Relaxed structures from a DFT study of these cases:
- methoxo(methyl)bis(methylcyclopentadienyl)hafnium adsorbed on a full inhibitor layer of acetic acid (bound by AcOH + OH* → C2H3O2* + H2O; 6.7 per nm²) on amorphous HfO2 with 6.7 OH per nm²
- the reaction [C2H3O2]* + Hf(MeCp)2Me(OMe) → Me* + [C2H3O2]Hf(MeCp)2(OMe)* (Hf(MeCp)2Me(OMe) = methoxo(methyl)bis(methylcyclopentadienyl)hafnium) at a full inhibitor layer of acetic acid (bound by AcOH + OH* → C2H3O2* + H2O; 6.7 per nm²) on amorphous HfO2 with 6.7 OH per nm²
- methoxo(methyl)bis(methylcyclopentadienyl)hafnium adsorbed on a full inhibitor layer of acetic acid (bound by AcOH + OH* → C2H3O2* + H2O; 6.7 per nm²), less one molecule per cell, on amorphous HfO2 with 6.7 OH per nm²
- the reaction O-H* + Hf(MeCp)2Me(OMe) → O-Hf(MeCp)2Me* + MeOH (Hf(MeCp)2Me(OMe) = methoxo(methyl)bis(methylcyclopentadienyl)hafnium) at a full inhibitor layer of acetic acid (bound by AcOH + OH* → C2H3O2* + H2O; 6.7 per nm²), less one molecule per cell, on amorphous HfO2 with 6.7 OH per nm²
- the reaction [C2H3O2]* + Hf(MeCp)2Me(OMe) → Me* + [C2H3O2]Hf(MeCp)2(OMe)* (Hf(MeCp)2Me(OMe) = methoxo(methyl)bis(methylcyclopentadienyl)hafnium) at a full inhibitor layer of acetic acid (bound by AcOH + OH* → C2H3O2* + H2O; 6.7 per nm²), less one molecule per cell, on amorphous HfO2 with 6.7 OH per nm²
- the reaction O-H* + Hf(MeCp)2Me(OMe) → O-Hf(MeCp)2(OMe)* + CH4 (Hf(MeCp)2Me(OMe) = methoxo(methyl)bis(methylcyclopentadienyl)hafnium) at a full inhibitor layer of acetic acid (bound by AcOH + OH* → C2H3O2* + H2O; 6.7 per nm²), less one molecule per cell, on amorphous HfO2 with 6.7 OH per nm²

They can include metastable forms and reference structures, such as a clean host or a free molecule. Learned potentials proposed many of the starting structures, and made any amorphous part.

A slab (C28H48Hf29O71), relaxed in r2SCAN+rVV10 with the first 49 atoms held:
176
Lattice="11.0452 0 0 -0.3012 10.8186 0 0 0 35" pbc="T T F"
H 3.936 6.808 6
O 4.147 7.473 6.655
H 0.503 1.544 7.021
H 2.618 3.776 7.005
O 1.034 0.885 7.479
O 1.971 3.436 7.627
H 6.892 8.544 7.691
O 1.544 9.102 7.869
O 9.528 8.735 8.066
Hf 3.057 7.979 8.209
H 4.377 10.627 8.22
O 2.018 6.307 8.3
O 4.565 9.685 8.311
O 6.901 8.257 8.61
Hf -0.088 9.996 8.559
O 10.165 4.413 8.75
Hf 2.333 1.742 8.914
O 4.261 1.958 8.916
Hf 1.026 4.792 8.981
H 6.879 6.044 8.958
O 9.872 0.572 9.287
O 6.962 5.309 9.578
O 7.571 2.533 9.751
Hf 8.725 8.243 9.782
O 1.72 0.124 9.932
Hf 5.617 9.168 10.042
O 1.548 3.061 10.13
Hf 8.717 4.309 10.109
O 3.958 7.954 10.117
Hf 5.618 2.347 10.356
O 9.403 6.454 10.389
O 10.53 9.066 10.431
O 5.564 0.263 10.567
Hf 8.797 1.012 10.78
O 7.66 9.826 10.836
O 0.983 5.385 10.872
O 5.046 4.194 10.951
O 6.887 7.56 10.973
O 9.74 2.813 11.216
Hf 6.206 5.764 11.69
O 1.466 8.172 11.661
Hf 0.733 10.249 11.7
Hf -0.152 6.857 11.828
Hf 0.517 3.438 11.92
O 7.726 4.499 11.956
O 4.279 2.079 12.061
O 6.846 1.814 12.203
Hf 3.387 7.977 12.179
O 5.192 9.052 12.168
O 9.95 0.151 12.212
O 0.985 1.477 12.317
O 4.174 6.106 12.356
O 10.297 5.033 12.581
O 2.814 10.168 12.557
Hf 5.182 0.301 12.675
Hf 4.027 3.985 12.671
O 9.393 8.086 12.772
Hf 7.398 8.685 12.775
O 2.152 3.859 13.301
O 6.793 6.814 13.45
O 6.656 10.448 13.544
Hf 7.359 3.135 13.683
O 0.404 9.854 13.683
O 5.598 4.109 13.769
Hf 10.65 1.023 13.911
O 0.443 6.843 13.914
O 10.89 3.082 14.112
O 3.033 8.119 14.229
O 8.72 1.692 14.276
O 4.267 0.496 14.546
Hf 10.274 5.104 14.547
Hf 2.217 10.054 14.636
O 8.266 4.65 14.777
Hf 10.156 8.594 14.862
O 7.958 8.734 14.859
O 1.473 1.074 15.001
Hf 1.708 3.057 15.162
Hf 7.87 0.094 15.269
O 6.47 1.849 15.322
O 9.586 10.554 15.284
Hf 7.441 6.67 15.379
O 9.446 6.736 15.405
Hf 1.926 6.843 15.447
O 0.99 4.942 15.591
O 1.051 8.653 15.811
O 5.694 7.844 15.869
O 3.596 5.85 15.981
O 3.502 2.966 16.111
O 5.7 10.037 16.201
Hf 4.814 1.384 16.294
C 5.426 8.837 16.571
O 6.401 5.4 16.738
O 2.972 10.563 16.682
O 0.522 2.67 16.946
H 8.069 2.947 16.856
O 9.746 8.726 17.047
C 6.515 4.294 17.318
O 8.052 0.435 17.424
O 7.899 7.508 17.443
Hf 3.56 4.746 17.55
H 0.615 0.216 17.647
C 7.851 3.704 17.611
H 8.624 4.469 17.58
O 1.835 6.612 17.605
C 2.708 0.271 17.737
O 5.452 3.668 17.656
H 3.751 8.234 17.749
C 8.863 8.271 17.797
O 10.743 6.014 17.92
C 4.77 8.6 17.898
H 1.032 9.488 17.964
O 6.003 1.051 18.076
C 0.799 3.137 18.078
C 1.114 10.543 18.212
C 7.199 0.731 18.312
O 3.293 1.233 18.255
O 1.827 3.846 18.305
C 0.73 6.528 18.32
H 5.306 7.789 18.396
H 4.747 9.498 18.515
H 7.836 3.227 18.587
H 10.038 2.318 18.836
H 7.534 6.437 18.882
C 10.937 2.797 19.214
C 8.924 8.669 19.243
H 0.987 10.747 19.274
O 4.005 5.418 19.356
H 9.602 9.509 19.369
H 9.431 5.549 19.495
O 7.376 5.841 19.639
H 0.836 8.216 19.598
H 7.931 8.918 19.608
C 0.874 7.129 19.683
C 7.609 0.719 19.755
H 10.707 3.689 19.791
H 9.286 7.83 19.833
H 8.675 0.551 19.87
H 0.417 2.114 19.885
H 4.408 2.36 19.851
H 1.851 6.862 20.067
H 7.302 1.653 20.226
H 6.588 3.866 20.194
C 8.618 5.491 20.22
H 6.751 10.753 20.271
H 0.089 6.797 20.359
H 6.147 8.177 20.468
H 8.553 4.469 20.602
H 3.442 8.17 20.663
C 4.76 2.762 20.788
H 1.828 3.403 20.928
C 5.934 3.528 20.978
H 1.178 5.024 21.128
H 8.86 6.137 21.078
Hf 4.041 5.088 21.308
C 1.924 4.322 21.504
C 6.214 8.016 21.542
C 3.665 7.61 21.558
H 7.104 7.416 21.727
C 4.129 2.63 22.041
H 6.355 8.987 22.029
C 4.972 7.371 22.054
H 3.202 2.115 22.234
H 1.668 6.976 22.314
C 6.049 3.848 22.357
C 2.74 6.99 22.422
H 1.661 4.091 22.543
H 7.476 5.451 22.686
H 8.103 3.832 22.945
C 4.911 3.303 23.001
C 7.217 4.462 23.061
C 4.833 6.603 23.236
C 3.464 6.359 23.458
H 5.644 6.279 23.867
H 4.695 3.387 24.057
H 7.018 4.546 24.13
H 3.042 5.775 24.262

A slab (C27H44Hf29O70), relaxed in r2SCAN+rVV10 with the first 49 atoms held:
170
Lattice="11.0452 0 0 -0.3012 10.8186 0 0 0 35" pbc="T T F"
H 3.936 6.808 6
O 4.147 7.473 6.655
H 0.503 1.544 7.021
H 2.618 3.776 7.005
O 1.034 0.885 7.479
O 1.971 3.436 7.627
H 6.892 8.544 7.691
O 1.544 9.102 7.869
O 9.528 8.735 8.066
Hf 3.057 7.979 8.209
H 4.377 10.627 8.22
O 2.018 6.307 8.3
O 4.565 9.685 8.311
O 6.901 8.257 8.61
Hf -0.088 9.996 8.559
O 10.165 4.413 8.75
Hf 2.333 1.742 8.914
O 4.261 1.958 8.916
Hf 1.026 4.792 8.981
H 6.879 6.044 8.958
O 9.872 0.572 9.287
O 6.962 5.309 9.578
O 7.571 2.533 9.751
Hf 8.725 8.243 9.782
O 1.72 0.124 9.932
Hf 5.617 9.168 10.042
O 1.548 3.061 10.13
Hf 8.717 4.309 10.109
O 3.958 7.954 10.117
Hf 5.618 2.347 10.356
O 9.403 6.454 10.389
O 10.53 9.066 10.431
O 5.564 0.263 10.567
Hf 8.797 1.012 10.78
O 7.66 9.826 10.836
O 0.983 5.385 10.872
O 5.046 4.194 10.951
O 6.887 7.56 10.973
O 9.74 2.813 11.216
Hf 6.206 5.764 11.69
O 1.466 8.172 11.661
Hf 0.733 10.249 11.7
Hf -0.152 6.857 11.828
Hf 0.517 3.438 11.92
O 7.726 4.499 11.956
O 4.279 2.079 12.061
O 6.846 1.814 12.203
Hf 3.387 7.977 12.179
O 5.192 9.052 12.168
O 9.958 0.163 12.208
O 0.989 1.489 12.32
O 4.178 6.105 12.36
O 10.314 5.034 12.603
O 2.818 10.17 12.553
Hf 5.179 0.298 12.674
Hf 4.032 3.979 12.673
O 9.395 8.094 12.756
Hf 7.398 8.684 12.766
O 2.16 3.859 13.305
O 6.794 6.809 13.436
O 6.663 10.453 13.515
Hf 7.371 3.129 13.667
O 0.402 9.878 13.671
O 5.604 4.105 13.778
Hf 10.67 1.031 13.914
O 0.43 6.87 13.937
O 10.91 3.086 14.162
O 3.003 8.123 14.245
O 8.737 1.694 14.253
O 4.286 0.495 14.551
Hf 10.286 5.111 14.57
Hf 2.217 10.072 14.634
O 8.266 4.648 14.776
O 7.951 8.737 14.837
Hf 10.141 8.61 14.853
O 1.486 1.097 15.013
Hf 7.886 0.079 15.24
Hf 1.738 3.075 15.185
O 6.507 1.815 15.32
O 9.599 10.559 15.288
Hf 7.432 6.636 15.361
O 9.425 6.748 15.368
Hf 1.847 6.905 15.518
O 1.013 4.962 15.589
O 5.682 7.8 15.824
O 1.019 8.751 15.792
O 3.604 2.972 16.042
O 3.515 5.977 16.173
O 5.708 9.996 16.161
Hf 4.875 1.337 16.312
C 5.41 8.798 16.52
O 6.309 5.22 16.674
O 2.997 10.565 16.691
H 8.345 3.003 16.753
O 0.783 2.694 17.097
O 9.695 8.65 17.073
C 6.632 4.125 17.218
O 8.108 0.406 17.363
O 7.838 7.407 17.367
C 8.025 3.72 17.511
H 8.706 4.569 17.517
Hf 3.901 4.657 17.463
O 5.659 3.37 17.576
O 1.334 6.855 17.594
H 3.72 8.178 17.664
H 0.411 10.74 17.707
C 2.786 0.255 17.779
O 10.49 5.66 17.843
C 8.835 8.089 17.78
C 4.728 8.566 17.831
O 6.072 0.88 18.155
C 1.119 3.204 18.189
C 7.296 0.63 18.308
O 3.38 1.237 18.26
O 2.127 3.977 18.315
C 0.406 6.289 18.291
H 5.269 7.767 18.34
H 1.312 9.378 18.294
C 1.257 10.467 18.349
H 4.685 9.466 18.437
H 8.051 3.217 18.476
H 10.666 2.071 19.177
O 4.42 5.458 19.192
C 8.944 8.227 19.272
H 1.393 0.01 19.362
C 0.302 2.888 19.399
H 9.808 8.826 19.551
H 8.811 0.122 19.736
C 7.857 0.642 19.702
H 10.768 3.778 19.653
H 7.517 5.331 19.681
H 9.024 7.232 19.706
H 8.035 8.684 19.659
H 6.127 3.003 19.755
C 0.613 6.409 19.78
H 8.013 1.679 20.008
H 1.535 5.878 20.017
H 0.745 7.45 20.073
H 0.952 2.649 20.239
H 10.829 5.972 20.333
H 6.146 8.484 20.316
H 7.147 0.217 20.407
H 2.957 7.842 20.361
C 6.418 3.608 20.599
C 7.121 4.84 20.561
H 3.456 2.849 20.839
H 5.013 9.715 20.838
Hf 4.741 5.351 21.129
H 2.244 4.09 21.154
C 5.589 8.852 21.18
C 3.386 7.485 21.286
C 3.225 3.721 21.46
H 7.816 7.419 21.791
C 4.677 7.824 21.767
C 6.063 3.355 21.941
C 7.22 5.338 21.885
H 6.309 9.2 21.922
H 1.818 6.143 22.123
H 9.099 6.294 22.205
C 2.795 6.589 22.2
H 5.5 2.506 22.294
C 8.034 6.505 22.342
H 3.136 3.384 22.498
C 6.548 4.419 22.729
C 4.863 7.132 22.989
C 3.716 6.358 23.247
H 7.88 6.701 23.403
H 5.742 7.194 23.61
H 6.434 4.527 23.798
H 3.565 5.699 24.089

A slab (C28H48Hf29O71), relaxed in r2SCAN+rVV10 with the first 49 atoms held:
176
Lattice="11.0452 0 0 -0.3012 10.8186 0 0 0 35" pbc="T T F"
H 3.936 6.808 6
O 4.147 7.473 6.655
H 0.503 1.544 7.021
H 2.618 3.776 7.005
O 1.034 0.885 7.479
O 1.971 3.436 7.627
H 6.892 8.544 7.691
O 1.544 9.102 7.869
O 9.528 8.735 8.066
Hf 3.057 7.979 8.209
H 4.377 10.627 8.22
O 2.018 6.307 8.3
O 4.565 9.685 8.311
O 6.901 8.257 8.61
Hf -0.088 9.996 8.559
O 10.165 4.413 8.75
Hf 2.333 1.742 8.914
O 4.261 1.958 8.916
Hf 1.026 4.792 8.981
H 6.879 6.044 8.958
O 9.872 0.572 9.287
O 6.962 5.309 9.578
O 7.571 2.533 9.751
Hf 8.725 8.243 9.782
O 1.72 0.124 9.932
Hf 5.617 9.168 10.042
O 1.548 3.061 10.13
Hf 8.717 4.309 10.109
O 3.958 7.954 10.117
Hf 5.618 2.347 10.356
O 9.403 6.454 10.389
O 10.53 9.066 10.431
O 5.564 0.263 10.567
Hf 8.797 1.012 10.78
O 7.66 9.826 10.836
O 0.983 5.385 10.872
O 5.046 4.194 10.951
O 6.887 7.56 10.973
O 9.74 2.813 11.216
Hf 6.206 5.764 11.69
O 1.466 8.172 11.661
Hf 0.733 10.249 11.7
Hf -0.152 6.857 11.828
Hf 0.517 3.438 11.92
O 7.726 4.499 11.956
O 4.279 2.079 12.061
O 6.846 1.814 12.203
Hf 3.387 7.977 12.179
O 5.192 9.052 12.168
O 9.958 0.16 12.204
O 0.989 1.493 12.315
O 4.176 6.107 12.357
O 10.292 5.029 12.565
O 2.812 10.168 12.56
Hf 5.181 0.294 12.67
Hf 4.02 3.981 12.678
O 9.4 8.088 12.77
Hf 7.399 8.684 12.765
O 2.144 3.902 13.339
O 6.814 6.807 13.432
O 6.671 10.451 13.521
Hf 7.364 3.136 13.662
O 0.397 9.887 13.677
O 5.606 4.129 13.752
Hf 10.661 1.039 13.906
O 0.424 6.844 13.919
O 10.898 3.098 14.149
O 2.997 8.103 14.245
O 8.734 1.706 14.258
Hf 10.256 5.109 14.529
O 4.282 0.43 14.554
Hf 2.201 10.084 14.67
O 8.261 4.656 14.777
Hf 10.138 8.607 14.848
O 7.967 8.734 14.837
O 1.463 1.124 15.004
O 6.479 1.816 15.25
Hf 1.701 3.099 15.223
Hf 7.878 0.097 15.251
O 9.589 10.569 15.281
Hf 7.442 6.667 15.367
O 9.458 6.731 15.448
Hf 1.85 6.885 15.499
O 0.894 4.963 15.679
O 5.669 7.809 15.747
O 1.036 8.737 15.766
O 3.603 2.983 15.96
Hf 4.839 1.377 16.233
O 5.759 9.986 16.164
O 3.413 5.923 16.282
C 5.442 8.787 16.491
O 6.355 5.33 16.668
O 2.938 10.724 16.788
O 9.689 8.737 17.03
H 8.384 3.062 17.079
O 0.976 2.745 17.227
C 6.629 4.246 17.247
O 8.025 0.564 17.403
O 7.823 7.536 17.381
O 5.677 3.452 17.529
H 8.689 4.758 17.53
H 0.365 10.712 17.52
Hf 3.771 4.59 17.624
O 1.116 6.986 17.552
H 3.746 8.227 17.628
C 8.021 3.908 17.667
C 8.755 8.329 17.747
C 4.782 8.531 17.804
H 0.954 9.141 17.93
O 5.921 0.979 18.036
C 2.451 10.645 18.044
C 1.04 10.192 18.202
C 7.146 0.835 18.276
C 1.55 2.62 18.344
H 5.266 7.667 18.262
O 2.779 2.87 18.521
C 1.169 6.199 18.531
H 4.786 9.404 18.451
O 1.968 5.232 18.632
H 8.01 3.608 18.715
O 3.447 0.119 18.998
H 10.892 1.643 19.173
O 4.653 5.324 19.188
C 8.708 8.846 19.158
H 0.748 10.334 19.24
H 7.163 6.424 19.272
H 9.429 9.65 19.279
H 10.265 6.042 19.356
H 7.702 9.195 19.379
C 0.705 2.219 19.512
C 7.553 1.028 19.71
C 0.202 6.422 19.656
H 8.63 0.976 19.842
H 0.096 7.489 19.84
H 2.862 7.969 19.823
H 8.914 8.047 19.868
H 7.161 1.99 20.048
H 0.341 3.146 19.968
H 7.064 0.27 20.325
H 1.291 1.679 20.252
H 4.5 2.438 20.263
C 7.01 6.443 20.341
H 0.53 5.908 20.558
H 5.904 8.353 20.617
H 2.258 3.783 20.842
C 3.029 8.014 20.908
H 7.891 4.521 21.046
C 6.337 7.462 21.048
Hf 4.837 5.455 21.142
H 3.789 8.787 21.082
C 4.315 2.998 21.169
C 7.367 5.44 21.266
O 3.401 6.768 21.415
H 2.103 8.356 21.384
C 3.112 3.678 21.488
H 2.918 0.257 21.61
C 5.205 3.185 22.246
H 6.212 2.8 22.318
C 6.292 7.111 22.425
H 1.472 0.119 22.642
C 2.547 0.299 22.633
C 6.935 5.862 22.552
C 3.239 4.251 22.776
H 1.727 5.756 22.86
H 2.757 1.281 23.052
C 4.544 3.967 23.23
H 4.808 8.457 23.195
H 2.736 10.351 23.232
C 2.184 5.008 23.508
H 7.066 5.317 23.474
C 5.698 7.923 23.529
H 1.402 4.331 23.863
H 6.415 8.666 23.891
H 4.954 4.278 24.181
H 2.598 5.526 24.375
H 5.419 7.297 24.377

A slab (C27H44Hf29O71), relaxed in r2SCAN+rVV10 with the first 49 atoms held:
171
Lattice="11.0452 0 0 -0.3012 10.8186 0 0 0 35" pbc="T T F"
H 3.936 6.808 6
O 4.147 7.473 6.655
H 0.503 1.544 7.021
H 2.618 3.776 7.005
O 1.034 0.885 7.479
O 1.971 3.436 7.627
H 6.892 8.544 7.691
O 1.544 9.102 7.869
O 9.528 8.735 8.066
Hf 3.057 7.979 8.209
H 4.377 10.627 8.22
O 2.018 6.307 8.3
O 4.565 9.685 8.311
O 6.901 8.257 8.61
Hf -0.088 9.996 8.559
O 10.165 4.413 8.75
Hf 2.333 1.742 8.914
O 4.261 1.958 8.916
Hf 1.026 4.792 8.981
H 6.879 6.044 8.958
O 9.872 0.572 9.287
O 6.962 5.309 9.578
O 7.571 2.533 9.751
Hf 8.725 8.243 9.782
O 1.72 0.124 9.932
Hf 5.617 9.168 10.042
O 1.548 3.061 10.13
Hf 8.717 4.309 10.109
O 3.958 7.954 10.117
Hf 5.618 2.347 10.356
O 9.403 6.454 10.389
O 10.53 9.066 10.431
O 5.564 0.263 10.567
Hf 8.797 1.012 10.78
O 7.66 9.826 10.836
O 0.983 5.385 10.872
O 5.046 4.194 10.951
O 6.887 7.56 10.973
O 9.74 2.813 11.216
Hf 6.206 5.764 11.69
O 1.466 8.172 11.661
Hf 0.733 10.249 11.7
Hf -0.152 6.857 11.828
Hf 0.517 3.438 11.92
O 7.726 4.499 11.956
O 4.279 2.079 12.061
O 6.846 1.814 12.203
Hf 3.387 7.977 12.179
O 5.192 9.052 12.168
O 9.958 0.16 12.203
O 0.989 1.494 12.315
O 4.176 6.106 12.357
O 10.292 5.029 12.564
O 2.811 10.168 12.559
Hf 5.182 0.294 12.669
Hf 4.019 3.982 12.678
O 9.4 8.088 12.77
Hf 7.398 8.685 12.765
O 2.145 3.901 13.343
O 6.813 6.808 13.432
O 6.671 10.451 13.521
Hf 7.363 3.136 13.663
O 0.397 9.888 13.676
O 5.606 4.129 13.752
Hf 10.661 1.04 13.907
O 0.424 6.843 13.919
O 10.897 3.099 14.152
O 2.998 8.102 14.245
O 8.734 1.707 14.259
Hf 10.256 5.11 14.529
O 4.281 0.43 14.551
Hf 2.201 10.083 14.668
O 8.26 4.657 14.776
Hf 10.138 8.607 14.846
O 7.966 8.734 14.836
O 1.462 1.125 15.004
Hf 1.7 3.1 15.227
Hf 7.877 0.096 15.252
O 6.477 1.815 15.25
O 9.588 10.569 15.28
Hf 7.441 6.667 15.367
O 9.458 6.732 15.447
Hf 1.851 6.884 15.5
O 0.892 4.966 15.682
O 5.667 7.807 15.749
O 1.034 8.735 15.761
O 3.6 2.979 15.97
Hf 4.837 1.373 16.233
O 5.759 9.984 16.164
O 3.412 5.918 16.286
C 5.441 8.785 16.492
O 6.359 5.332 16.675
O 2.938 10.719 16.779
O 9.689 8.737 17.028
H 8.388 3.071 17.058
O 0.975 2.746 17.231
C 6.631 4.247 17.252
O 8.023 0.564 17.404
O 7.821 7.539 17.378
O 5.679 3.454 17.537
H 8.69 4.758 17.543
H 0.361 10.728 17.494
Hf 3.769 4.586 17.631
O 1.134 7.002 17.558
H 3.749 8.217 17.631
C 8.025 3.904 17.664
C 8.754 8.33 17.745
C 4.781 8.531 17.806
H 0.937 9.155 17.916
O 5.918 0.976 18.036
C 2.443 10.65 18.035
C 1.028 10.207 18.183
C 7.144 0.833 18.276
H 5.272 7.673 18.267
C 1.545 2.624 18.351
H 4.779 9.406 18.45
O 2.773 2.874 18.533
C 1.191 6.223 18.543
O 1.965 5.235 18.633
H 8.016 3.582 18.706
O 3.435 0.124 18.99
H 10.884 1.651 19.179
O 4.64 5.311 19.205
C 8.708 8.845 19.156
H 0.728 10.356 19.218
H 7.152 6.406 19.253
H 9.425 9.652 19.278
H 7.701 9.189 19.379
C 0.698 2.225 19.517
H 10.334 6.034 19.465
C 7.548 1.024 19.711
C 0.263 6.48 19.693
H 8.625 0.975 19.845
H 0.114 7.551 19.816
H 8.918 8.045 19.864
H 2.873 8.067 19.896
H 0.338 3.153 19.974
H 7.153 1.984 20.052
H 7.061 0.262 20.323
H 1.285 1.684 20.255
H 4.435 2.425 20.323
C 7.015 6.417 20.324
H 0.655 6.037 20.606
H 5.948 8.342 20.632
H 2.219 3.816 20.892
H 7.871 4.472 20.999
C 6.372 7.441 21.049
C 3.084 8.081 20.974
H 3.873 8.828 21.133
C 4.265 3.003 21.22
C 7.367 5.398 21.235
Hf 4.836 5.462 21.156
O 3.437 6.813 21.438
C 3.076 3.709 21.535
H 2.184 8.437 21.491
C 5.17 3.206 22.281
H 6.172 2.808 22.352
C 6.344 7.08 22.425
C 6.969 5.82 22.531
C 3.226 4.314 22.805
H 1.615 5.718 22.839
C 4.532 4.023 23.253
H 4.845 8.371 23.259
H 7.105 5.266 23.447
C 2.194 5.107 23.532
C 5.781 7.891 23.546
H 6.48 8.676 23.848
H 1.507 4.447 24.067
H 4.956 4.352 24.191
H 2.65 5.779 24.26
H 5.586 7.27 24.422

A slab (C14H28Hf28O70), relaxed in r2SCAN+rVV10 with the first 49 atoms held:
140
Lattice="11.0452 0 0 -0.3012 10.8186 0 0 0 30" pbc="T T F"
H 3.936 6.808 6
O 4.147 7.473 6.655
H 0.503 1.544 7.021
H 2.618 3.776 7.005
O 1.034 0.885 7.479
O 1.971 3.436 7.627
H 6.892 8.544 7.691
O 1.544 9.102 7.87
O 9.528 8.735 8.066
Hf 3.057 7.979 8.209
H 4.377 10.627 8.22
O 2.018 6.307 8.3
O 4.565 9.685 8.312
O 6.901 8.257 8.61
Hf -0.088 9.996 8.559
O 10.165 4.413 8.75
Hf 2.333 1.742 8.914
O 4.261 1.958 8.916
Hf 1.026 4.792 8.981
H 6.879 6.044 8.958
O 9.872 0.572 9.287
O 6.962 5.309 9.578
O 7.571 2.533 9.751
Hf 8.725 8.243 9.782
O 1.72 0.124 9.932
Hf 5.617 9.168 10.042
O 1.548 3.061 10.13
Hf 8.717 4.309 10.109
O 3.958 7.954 10.117
Hf 5.618 2.347 10.356
O 9.403 6.454 10.389
O 10.53 9.066 10.431
O 5.564 0.263 10.567
Hf 8.797 1.012 10.78
O 7.66 9.826 10.836
O 0.983 5.385 10.872
O 5.046 4.194 10.951
O 6.887 7.56 10.973
O 9.74 2.813 11.216
Hf 6.206 5.764 11.69
O 1.466 8.172 11.661
Hf 0.733 10.249 11.7
Hf -0.152 6.857 11.828
Hf 0.517 3.438 11.92
O 7.726 4.499 11.956
O 4.279 2.079 12.061
O 6.846 1.814 12.203
Hf 3.387 7.977 12.179
O 5.192 9.052 12.168
O 9.967 0.178 12.234
O 0.996 1.479 12.311
O 4.178 6.107 12.334
O 10.292 5.02 12.569
O 2.811 10.148 12.56
Hf 5.204 0.301 12.67
Hf 3.99 4.009 12.656
O 9.408 8.097 12.796
Hf 7.406 8.699 12.773
O 2.111 3.824 13.226
O 6.77 6.85 13.467
O 6.686 10.459 13.531
Hf 7.398 3.089 13.673
O 5.623 4.137 13.702
O 0.419 9.899 13.698
O 0.445 6.81 13.91
Hf 10.775 1.063 13.95
O 8.814 1.722 14.226
O -0.065 3.116 14.217
O 3.003 8.053 14.246
O 4.333 0.347 14.544
Hf 10.182 5.084 14.541
Hf 2.227 10.054 14.644
O 8.223 4.65 14.783
Hf 10.132 8.624 14.875
O 7.945 8.771 14.875
O 1.622 1.211 15.018
H 5.739 4.858 14.963
Hf 7.952 0.15 15.235
O 6.48 1.827 15.176
Hf 1.801 3.308 15.235
O 3.123 5.149 15.231
O 9.651 10.58 15.32
Hf 7.411 6.687 15.401
Hf 1.81 6.813 15.42
O 9.431 6.753 15.389
O 0.707 4.99 15.8
O 1.015 8.674 15.779
O 5.875 5.309 15.881
O 3.842 2.908 16.148
O 5.704 7.957 16.131
Hf 4.92 1.228 16.263
O 5.88 10.158 16.363
O 3.046 10.384 16.69
C 5.673 8.969 16.837
Hf 4.216 4.789 16.897
O 9.683 8.632 17.128
O 8.208 0.859 17.263
O 1.199 2.812 17.283
O 3.328 6.734 17.354
O 7.905 7.291 17.424
H 0.774 0.269 17.677
O 1.177 6.888 17.704
C 2.853 0.13 17.761
C 8.941 7.919 17.834
O 6.215 1.601 17.949
C 7.444 1.361 18.135
H 1.024 9.481 18.061
O 2.593 4.252 18.246
C 2.314 6.862 18.179
O 3.551 1.02 18.276
C 1.609 3.449 18.283
C 5.456 8.89 18.316
C 1.219 10.534 18.26
O 7.584 4.473 18.554
O 5.374 4.828 18.585
H 5.17 7.885 18.607
H 4.729 9.634 18.647
H 6.41 9.149 18.785
C 6.584 4.895 19.098
C 9.264 7.768 19.296
H 1.111 10.798 19.311
H 8.736 2.475 19.368
C 8.04 1.643 19.479
H 9.442 6.708 19.49
H 0.375 2.338 19.627
C 0.873 3.304 19.578
H 0.102 4.081 19.598
C 2.598 7.021 19.633
H 10.142 8.353 19.561
H 8.6 0.767 19.812
H 2.999 8.024 19.803
H 3.357 6.299 19.936
H 8.409 8.066 19.906
H 7.272 1.916 20.199
H 1.686 6.897 20.211
H 1.541 3.451 20.424
H 6.321 6.592 20.364
C 6.609 5.543 20.463
H 7.602 5.483 20.904
H 5.875 5.065 21.114
